Relaxed structures: P63mc ZnO(0001)A on F-43m BP(111)B

4 cells of ZnO(0001)A on 4 of BP(111)B, with [1-210] along [10-1]; the film is strained by −1.0% and −1.0% in the plane and +0.9% along its normal. The learned potential PET-MAD placed the film on the substrate, for up to three pairs of terminations. DFT then relaxed up to 6 Å on each side of the interface, with the rest of the substrate held and the rest of the film rigid, and the same atoms of each slab alone.

The strained slab of P63mc ZnO(0001)A alone (36 O and 36 Zn atoms), relaxed in r2SCAN+rVV10:
72
Lattice="6.4021 0 0 -3.201 5.5444 0 0 0 35.84" pbc="T T F"
Zn -1.601 2.811 6.832
Zn -3.174 5.51 6.833
Zn -0.051 5.523 6.833
O 1.585 0.938 7.108
O 4.793 0.918 7.106
O 0.012 3.686 7.106
O 3.179 3.674 7.106
Zn 1.59 0.961 9.052
Zn 0.035 3.664 9.05
Zn 3.151 3.66 9.05
Zn 4.793 0.914 9.178
O 4.795 2.773 9.744
O -0.018 5.53 9.744
O 3.2 5.527 9.744
O 1.592 2.762 9.787
Zn 1.591 2.758 11.719
Zn 4.792 2.758 11.719
Zn -0.01 5.53 11.719
Zn 3.191 5.53 11.719
O 1.591 0.91 12.374
O 4.792 0.91 12.374
O -0.01 3.682 12.374
O 3.191 3.682 12.374
Zn 1.591 0.91 14.343
Zn 4.792 0.91 14.343
Zn -0.01 3.682 14.343
Zn 3.191 3.682 14.343
O 1.591 2.758 14.999
O 4.792 2.758 14.999
O -0.01 5.53 14.999
O 3.191 5.53 14.999
Zn 1.591 2.758 16.968
Zn 4.792 2.758 16.968
Zn -0.01 5.53 16.968
Zn 3.191 5.53 16.968
O 1.591 0.91 17.623
O 4.792 0.91 17.623
O -0.01 3.682 17.623
O 3.191 3.682 17.623
Zn 1.591 0.91 19.593
Zn 4.792 0.91 19.593
Zn -0.01 3.682 19.593
Zn 3.191 3.682 19.593
O 1.591 2.758 20.248
O 4.792 2.758 20.248
O -0.01 5.53 20.248
O 3.191 5.53 20.248
Zn 1.591 2.758 22.217
Zn 4.792 2.758 22.217
Zn -0.01 5.53 22.217
Zn 3.191 5.53 22.217
O 1.591 0.91 22.873
O 4.792 0.91 22.873
O -0.01 3.682 22.873
O 3.191 3.682 22.873
Zn 4.791 0.909 24.807
Zn 1.592 0.955 24.853
Zn 0.03 3.66 24.853
Zn 3.152 3.657 24.853
O 4.793 2.762 25.427
O -0.012 5.528 25.429
O 3.193 5.528 25.427
O 1.589 2.76 25.674
Zn 3.296 0.048 27.371
Zn 6.28 0.048 27.367
Zn 4.789 2.634 27.367
Zn 1.587 2.759 27.756
O 4.789 0.911 28.09
O 1.587 0.805 28.166
O -0.106 3.735 28.166
O 3.279 3.734 28.167
Zn -1.616 4.607 29.017

The interface (36 B, 36 O, 36 P and 36 Zn atoms), relaxed in r2SCAN+rVV10:
144
Lattice="6.4021 0 0 -3.201 5.5444 0 0 0 60.48" pbc="T T F"
P 1.602 4.63 6.814
B 4.812 0.741 8.185
B 0.168 3.811 8.187
B 3.041 3.795 8.187
B 1.608 0.942 8.465
P -0.006 1.873 8.671
P 3.224 1.863 8.669
P -1.597 4.618 8.663
P 1.609 4.624 9.184
B -0.007 1.842 10.774
B 3.207 1.867 10.772
B -1.594 4.613 10.759
B 1.591 4.623 11.041
P -1.598 2.775 11.434
P 3.176 0.03 11.476
P 1.596 2.757 11.483
P -3.175 5.539 11.477
B 0 0 13.433
B 3.201 0 13.433
B -1.6 2.772 13.433
B 1.601 2.772 13.433
P 1.601 0.924 14.087
P 4.802 0.924 14.087
P 0 3.696 14.087
P 3.201 3.696 14.087
B 1.601 0.924 16.047
B 4.802 0.924 16.047
B 0 3.696 16.047
B 3.201 3.696 16.047
P 0 1.848 16.7
P 3.201 1.848 16.7
P -1.601 4.62 16.7
P 1.601 4.62 16.7
B 0 1.848 18.661
B 3.201 1.848 18.661
B -1.601 4.62 18.661
B 1.601 4.62 18.661
P 0 0 19.314
P 3.201 0 19.314
P -1.6 2.772 19.314
P 1.601 2.772 19.314
B 0 0 21.274
B 3.201 0 21.274
B -1.601 2.772 21.274
B 1.601 2.772 21.274
P 1.601 0.924 21.928
P 4.802 0.924 21.928
P 0 3.696 21.928
P 3.201 3.696 21.928
B 1.601 0.924 23.888
B 4.802 0.924 23.888
B 0 3.696 23.888
B 3.201 3.696 23.888
P 0 1.848 24.541
P 3.201 1.848 24.541
P -1.601 4.62 24.541
P 1.601 4.62 24.541
B -0.001 1.835 26.477
B -1.604 4.613 26.493
B 1.601 4.613 26.493
B 3.199 1.88 26.552
P -0.001 5.529 27.126
P 3.2 5.531 27.139
P -1.558 2.778 27.18
P 1.555 2.778 27.181
B 3.199 0.334 28.994
B 3.199 5.494 29.076
B -1.369 2.792 29.162
B 1.364 2.792 29.163
O -0.003 3.329 29.653
P 1.556 0.898 29.777
P 4.843 0.898 29.778
P 3.198 3.685 29.775
Zn 1.621 0.842 32.1
Zn 4.769 0.842 32.1
Zn -0.007 3.58 32.127
Zn 3.195 3.623 32.08
O -0.006 1.752 32.774
O 3.195 1.784 32.817
O -1.577 4.527 32.77
O 1.564 4.527 32.769
Zn -0.008 1.752 34.749
Zn -1.603 4.526 34.744
Zn 1.586 4.526 34.744
Zn 3.193 1.763 34.77
O 1.59 0.828 35.402
O 4.796 0.828 35.402
O -0.008 3.598 35.402
O 3.193 3.618 35.402
Zn 1.592 0.831 37.369
Zn 4.793 0.831 37.369
Zn -0.008 3.604 37.369
Zn 3.193 3.604 37.369
O -0.008 1.756 38.025
O 3.193 1.756 38.025
O -1.609 4.528 38.025
O 1.592 4.528 38.025
Zn -0.008 1.756 39.993
Zn 3.193 1.756 39.993
Zn -1.609 4.528 39.993
Zn 1.592 4.528 39.993
O 1.592 0.831 40.649
O 4.793 0.831 40.649
O -0.008 3.604 40.649
O 3.193 3.604 40.649
Zn 1.592 0.831 42.618
Zn 4.793 0.831 42.618
Zn -0.008 3.604 42.618
Zn 3.193 3.604 42.618
O -0.008 1.756 43.274
O 3.193 1.756 43.274
O -1.609 4.528 43.274
O 1.592 4.528 43.274
Zn -0.008 1.756 45.243
Zn 3.193 1.756 45.243
Zn -1.609 4.528 45.243
Zn 1.592 4.528 45.243
O 1.592 0.831 45.898
O 4.793 0.831 45.898
O -0.008 3.604 45.898
O 3.193 3.604 45.898
Zn 1.592 0.831 47.867
Zn 4.793 0.831 47.867
Zn -0.008 3.604 47.867
Zn 3.193 3.604 47.867
O -0.008 1.756 48.523
O 3.193 1.756 48.523
O -1.609 4.528 48.523
O 1.592 4.528 48.523
Zn -0.026 1.746 50.49
Zn 3.209 1.745 50.489
Zn -1.608 4.525 50.484
Zn 1.592 4.545 50.491
O 4.792 0.831 51.114
O 1.591 0.819 51.151
O -0.019 3.609 51.159
O 3.202 3.609 51.156
Zn 1.59 1.091 53.091
Zn 0.212 3.472 53.102
Zn 2.964 3.47 53.095
Zn 4.79 0.83 53.16
O -0.039 1.737 53.692
O 3.217 1.738 53.697
O 1.59 4.559 53.693

The strained slab of P63mc ZnO(0001)A alone (36 O and 36 Zn atoms), relaxed in r2SCAN+rVV10:
72
Lattice="6.4021 0 0 -3.201 5.5444 0 0 0 35.84" pbc="T T F"
O 1.588 2.673 6.517
Zn 1.588 1.001 7.568
Zn 0.14 3.509 7.568
Zn 3.036 3.509 7.568
O -1.613 4.521 8.007
Zn 4.789 0.826 8.234
O -0.023 1.743 8.504
O 3.198 1.743 8.504
O 1.588 4.533 8.504
Zn -1.613 4.518 10.092
Zn 0.016 1.763 10.447
Zn 3.159 1.763 10.448
Zn 1.588 4.486 10.447
O 1.588 0.753 11.004
O 4.789 0.823 11.039
O -0.072 3.629 11.004
O 3.247 3.629 11.004
Zn 1.587 0.819 12.977
Zn 4.787 0.819 12.977
Zn -0.014 3.591 12.977
Zn 3.187 3.591 12.977
O -0.014 1.743 13.633
O 3.187 1.743 13.633
O -1.614 4.515 13.633
O 1.587 4.515 13.633
Zn -0.014 1.743 15.601
Zn 3.187 1.743 15.601
Zn -1.615 4.515 15.601
Zn 1.586 4.515 15.601
O 1.587 0.819 16.257
O 4.788 0.819 16.257
O -0.014 3.591 16.257
O 3.187 3.591 16.257
Zn 1.587 0.819 18.226
Zn 4.787 0.819 18.226
Zn -0.014 3.591 18.226
Zn 3.187 3.591 18.226
O -0.014 1.743 18.882
O 3.187 1.743 18.882
O -1.614 4.515 18.882
O 1.587 4.515 18.882
Zn -0.014 1.743 20.851
Zn 3.187 1.743 20.851
Zn -1.615 4.515 20.851
Zn 1.586 4.515 20.851
O 1.587 0.819 21.506
O 4.788 0.819 21.506
O -0.014 3.591 21.506
O 3.187 3.591 21.506
Zn 1.587 0.819 23.476
Zn 4.787 0.819 23.476
Zn -0.014 3.591 23.476
Zn 3.187 3.591 23.476
O -0.014 1.743 24.131
O 3.187 1.743 24.131
O -1.614 4.515 24.131
O 1.587 4.515 24.131
Zn -0.031 1.734 26.098
Zn 3.203 1.733 26.097
Zn -1.613 4.512 26.093
Zn 1.586 4.533 26.099
O 4.786 0.819 26.722
O 1.585 0.807 26.759
O -0.025 3.596 26.767
O 3.197 3.597 26.764
Zn 1.585 1.078 28.699
Zn 0.207 3.46 28.71
Zn 2.958 3.458 28.703
Zn 4.784 0.818 28.767
O -0.045 1.725 29.3
O 3.212 1.725 29.305
O 1.584 4.546 29.302
